Relaxed crystal structures

SnNb(PO4)3 (R3c), relaxed in r2SCANh:
{"group": "R3c", "cell": {"a": 8.655, "c": 22.413}, "sites": [["Sn", "6a", 0, 0, -0.0007], ["Nb", "6a", 0, 0, 0.2125], ["P", "18b", 0.0025, 0.2858, 0.1044], ["O", "18b", 0.0371, 0.2013, 0.7607], ["O", "18b", 0.039, 0.2084, 0.0495], ["O", "18b", 0.157, 0.4711, 0.1135], ["O", "18b", 0.1672, 0.4687, 0.8259]]}

SnNb2(CP3O12)(PO4)3 (R3), relaxed in r2SCANh:
{"group": "R3", "cell": {"a": 8.135, "c": 23.517}, "sites": [["Sn", "3a", 0, 0, 0], ["Nb", "3a", 0, 0, 0.2093], ["Nb", "3a", 0, 0, 0.7015], ["C", "3a", 0, 0, 0.4511], ["P", "9b", 0.0166, 0.7112, 0.1035], ["P", "9b", 0.0243, 0.2999, 0.5974], ["O", "9b", 0.0533, 0.2135, 0.9487], ["O", "9b", 0.0581, 0.8334, 0.0519], ["O", "9b", 0.0738, 0.2244, 0.2502], ["O", "9b", 0.0876, 0.5327, 0.2195], ["O", "9b", 0.1439, 0.475, 0.3227], ["O", "9b", 0.1552, 0.7041, 0.8209], ["O", "9b", 0.1619, 0.714, 0.424], ["O", "9b", 0.1811, 0.0966, 0.4502]]}

Sn2NbAsP6O24 (R3), relaxed in r2SCANh:
{"group": "R3", "cell": {"a": 8.317, "c": 22.07}, "sites": [["Sn", "3a", 0, 0, 0], ["Sn", "3a", 0, 0, 0.4915], ["Nb", "3a", 0, 0, 0.2113], ["As", "3a", 0, 0, 0.7041], ["P", "9b", 0.0451, 0.6809, 0.7671], ["P", "9b", 0.0598, 0.3874, 0.2719], ["O", "9b", 0.0504, 0.8276, 0.4427], ["O", "9b", 0.0688, 0.8435, 0.0513], ["O", "9b", 0.0847, 0.8803, 0.7519], ["O", "9b", 0.1454, 0.4701, 0.2119], ["O", "9b", 0.1531, 0.4828, 0.9334], ["O", "9b", 0.1575, 0.7006, 0.8254], ["O", "9b", 0.1856, 0.4353, 0.6172], ["O", "9b", 0.2068, 0.4598, 0.3239]]}

Sn2NbSb(PO4)6 (R3), relaxed in r2SCANh:
{"group": "R3", "cell": {"a": 8.448, "c": 22.482}, "sites": [["Sn", "3a", 0, 0, 0], ["Sn", "3a", 0, 0, 0.4932], ["Nb", "3a", 0, 0, 0.2096], ["Sb", "3a", 0, 0, 0.7045], ["P", "9b", 0.0446, 0.6688, 0.7673], ["P", "9b", 0.0519, 0.384, 0.2693], ["O", "9b", 0.0095, 0.1969, 0.5452], ["O", "9b", 0.0335, 0.8244, 0.4422], ["O", "9b", 0.0701, 0.8472, 0.0504], ["O", "9b", 0.0809, 0.8647, 0.7545], ["O", "9b", 0.1517, 0.4792, 0.9276], ["O", "9b", 0.1523, 0.6834, 0.8244], ["O", "9b", 0.1836, 0.4435, 0.6166], ["O", "9b", 0.1931, 0.4503, 0.3208]]}

ZrSnNb2(PO4)6 (R3), relaxed in r2SCANh:
{"group": "R3", "cell": {"a": 8.712, "c": 22.489}, "sites": [["Zr", "3a", 0, 0, 0], ["Sn", "3a", 0, 0, 0.4991], ["Nb", "3a", 0, 0, 0.2842], ["Nb", "3a", 0, 0, 0.7849], ["P", "9b", 0.009, 0.7251, 0.3925], ["P", "9b", 0.0473, 0.3804, 0.5584], ["O", "9b", 0.0071, 0.1923, 0.5499], ["O", "9b", 0.0273, 0.8161, 0.0479], ["O", "9b", 0.029, 0.1988, 0.8365], ["O", "9b", 0.0468, 0.8465, 0.3383], ["O", "9b", 0.1572, 0.6898, 0.1148], ["O", "9b", 0.1646, 0.4608, 0.6118], ["O", "9b", 0.1745, 0.4636, 0.9028], ["O", "9b", 0.1738, 0.7053, 0.4021]]}

HfSnNb2(PO4)6 (R3), relaxed in r2SCANh:
{"group": "R3", "cell": {"a": 8.703, "c": 22.487}, "sites": [["Hf", "3a", 0, 0, 0], ["Sn", "3a", 0, 0, 0.4988], ["Nb", "3a", 0, 0, 0.2844], ["Nb", "3a", 0, 0, 0.7853], ["P", "9b", 0.0066, 0.7228, 0.3928], ["P", "9b", 0.0478, 0.3809, 0.5587], ["O", "9b", 0.0147, 0.1952, 0.55], ["O", "9b", 0.0214, 0.8149, 0.0484], ["O", "9b", 0.0319, 0.1995, 0.8371], ["O", "9b", 0.0421, 0.8428, 0.3383], ["O", "9b", 0.161, 0.6971, 0.1146], ["O", "9b", 0.1627, 0.4631, 0.6125], ["O", "9b", 0.1717, 0.4658, 0.9027], ["O", "9b", 0.1748, 0.7087, 0.403]]}

Sn2TaNb(PO4)6 (R3), relaxed in r2SCANh:
{"group": "R3", "cell": {"a": 8.584, "c": 22.439}, "sites": [["Sn", "3a", 0, 0, 0], ["Sn", "3a", 0, 0, 0.4968], ["Ta", "3a", 0, 0, 0.2121], ["Nb", "3a", 0, 0, 0.7098], ["P", "9b", 0.0007, 0.7164, 0.6038], ["P", "9b", 0.0046, 0.2875, 0.1031], ["O", "9b", 0.0069, 0.8196, 0.2623], ["O", "9b", 0.0112, 0.1941, 0.4447], ["O", "9b", 0.0156, 0.8149, 0.5467], ["O", "9b", 0.0612, 0.2144, 0.7565], ["O", "9b", 0.0637, 0.2168, 0.0512], ["O", "9b", 0.1563, 0.4721, 0.8264], ["O", "9b", 0.177, 0.7228, 0.615], ["O", "9b", 0.1809, 0.7189, 0.3231]]}

SnNb(PO4)3 (R3), no spin, relaxed in r2SCANh:
{"group": "R3", "cell": {"a": 8.59, "c": 22.433}, "sites": [["Sn", "3a", 0, 0, 0], ["Sn", "3a", 0, 0, 0.4968], ["Nb", "3a", 0, 0, 0.2126], ["Nb", "3a", 0, 0, 0.7101], ["P", "9b", 0.0012, 0.717, 0.6038], ["P", "9b", 0.0047, 0.2875, 0.1031], ["O", "9b", 0.0079, 0.8198, 0.2623], ["O", "9b", 0.0105, 0.1937, 0.4446], ["O", "9b", 0.0163, 0.8155, 0.5467], ["O", "9b", 0.0605, 0.2141, 0.7566], ["O", "9b", 0.063, 0.2167, 0.0511], ["O", "9b", 0.1563, 0.4723, 0.8264], ["O", "9b", 0.1767, 0.722, 0.6149], ["O", "9b", 0.1805, 0.7181, 0.3232]]}

SnNb2Si(PO4)6 (R3), relaxed in r2SCANh:
{"group": "R3", "cell": {"a": 8.43, "c": 21.823}, "sites": [["Sn", "3a", 0, 0, 0], ["Nb", "3a", 0, 0, 0.2172], ["Nb", "3a", 0, 0, 0.716], ["Si", "3a", 0, 0, 0.5004], ["P", "9b", 0.0095, 0.2787, 0.6032], ["P", "9b", 0.0267, 0.7234, 0.1069], ["O", "9b", 0.0073, 0.1767, 0.5461], ["O", "9b", 0.0392, 0.8257, 0.7616], ["O", "9b", 0.0805, 0.852, 0.0523], ["O", "9b", 0.1396, 0.4722, 0.9309], ["O", "9b", 0.1483, 0.6703, 0.8302], ["O", "9b", 0.1675, 0.1649, 0.4522], ["O", "9b", 0.1764, 0.4645, 0.3269], ["O", "9b", 0.1963, 0.447, 0.6112]]}

SnGeNb2(PO4)6 (R3), relaxed in r2SCANh:
{"group": "R3", "cell": {"a": 8.471, "c": 22.022}, "sites": [["Sn", "3a", 0, 0, 0], ["Ge", "3a", 0, 0, 0.499], ["Nb", "3a", 0, 0, 0.2158], ["Nb", "3a", 0, 0, 0.7139], ["P", "9b", 0.0058, 0.2805, 0.6036], ["P", "9b", 0.0197, 0.7216, 0.1055], ["O", "9b", 0.0062, 0.185, 0.5458], ["O", "9b", 0.0064, 0.8296, 0.4485], ["O", "9b", 0.05, 0.8342, 0.7596], ["O", "9b", 0.0768, 0.8519, 0.0521], ["O", "9b", 0.1439, 0.4753, 0.9308], ["O", "9b", 0.1487, 0.6717, 0.8292], ["O", "9b", 0.1798, 0.4627, 0.3254], ["O", "9b", 0.1912, 0.4475, 0.6127]]}
